Relaxed structures from a DFT study of gaseous HfF(NMe2); name: (dimethylamido)fluorohafnium

They can include metastable forms and fragments. An ion may have rearranged or come apart. Learned potentials proposed many of the starting structures.

The neutral form of HfF(NMe2) (2 C, 1 F, 6 H, 1 Hf and 1 N atoms, singlet), relaxed in ωB97X-D3(BJ):
11
pbc="F F F"
Hf 0.442 0.455 -2.107
F -0.128 -0.591 -3.587
C 0.616 1.036 0.696
N 0.044 0.046 -0.206
C -0.68 -1.009 0.468
H -0.16 1.546 1.279
H 1.156 1.814 0.133
H 1.339 0.583 1.385
H -1.081 -1.714 -0.264
H -1.52 -0.605 1.049
H -0.027 -1.562 1.155

The cation of HfF(NMe2) (2 C, 1 F, 6 H, 1 Hf and 1 N atoms, charge +1, doublet), relaxed in ωB97X-D3(BJ):
11
pbc="F F F"
Hf -0.857 0.511 1.963
F 0.451 1.459 2.869
C 1.158 0.321 -0.423
N -0.121 0.061 0.24
C -1.072 -0.722 -0.566
H 1.804 0.905 0.234
H 1.653 -0.624 -0.661
H 0.992 0.88 -1.347
H -0.663 -1.708 -0.799
H -2.021 -0.889 -0.021
H -1.325 -0.194 -1.489

The anion of HfF(NMe2) (2 C, 1 F, 6 H, 1 Hf and 1 N atoms, charge -1, doublet), relaxed in ωB97X-D3(BJ):
11
pbc="F F F"
Hf 0.376 0.363 -2.206
F -0.086 -0.562 -3.875
C 0.606 1.033 0.726
N 0.047 0.056 -0.177
C -0.66 -0.986 0.511
H -0.169 1.541 1.327
H 1.138 1.812 0.161
H 1.332 0.588 1.429
H -1.068 -1.703 -0.21
H -1.505 -0.596 1.108
H -0.009 -1.546 1.207
